Relaxed point defects in BiYK2Te4 (P2/m)

Each is one defect in a periodic cell, named by the atoms that it adds and removes. Nearby atoms may have rearranged, and its site needn't be the most stable one. Unless it was free, the lattice is the bulk crystal's, which may come from another functional.

One interstitial H atom (Bi4HK8Te16Y4, net moment 1 μB), relaxed in r2SCAN+rVV10 with the lattice free:
33
Lattice="5.2877 -0.0701 8.1356 7.7978 9.0136 0.0059 -0.142 18.1506 -0.0623" pbc="T T T"
Bi 7.726 18.05 0.006
Y 3.73 20.353 -0.025
Bi 7.662 22.556 -0.026
H 8.268 25.957 1.137
Te 1.266 2.26 1.708
Te 1.258 6.792 1.697
Te 5.084 9.054 1.689
Te 1.235 11.307 1.717
Te 5.105 13.54 1.69
Te 5.059 18.085 1.686
Te 4.996 22.629 1.673
Te 1.445 15.5 1.892
K 6.534 6.703 4.04
K 10.292 13.6 3.979
K 6.413 15.804 4.042
K 6.375 20.332 4.042
K 10.424 8.955 4.079
K 6.472 11.237 4.058
K 10.314 18.029 4.061
K 10.433 22.408 4.191
Te 11.54 11.428 6.237
Te 7.895 4.402 6.424
Te 7.845 8.945 6.401
Te 7.771 13.507 6.392
Te 11.687 15.75 6.355
Te 7.749 17.989 6.448
Te 11.64 20.221 6.421
Te 11.611 24.805 6.399
Bi 12.925 9.099 8.038
Y 9.147 6.676 8.13
Y 9.08 11.246 8.086
Bi 13.004 13.462 8.089
Y 9.153 15.729 8.089
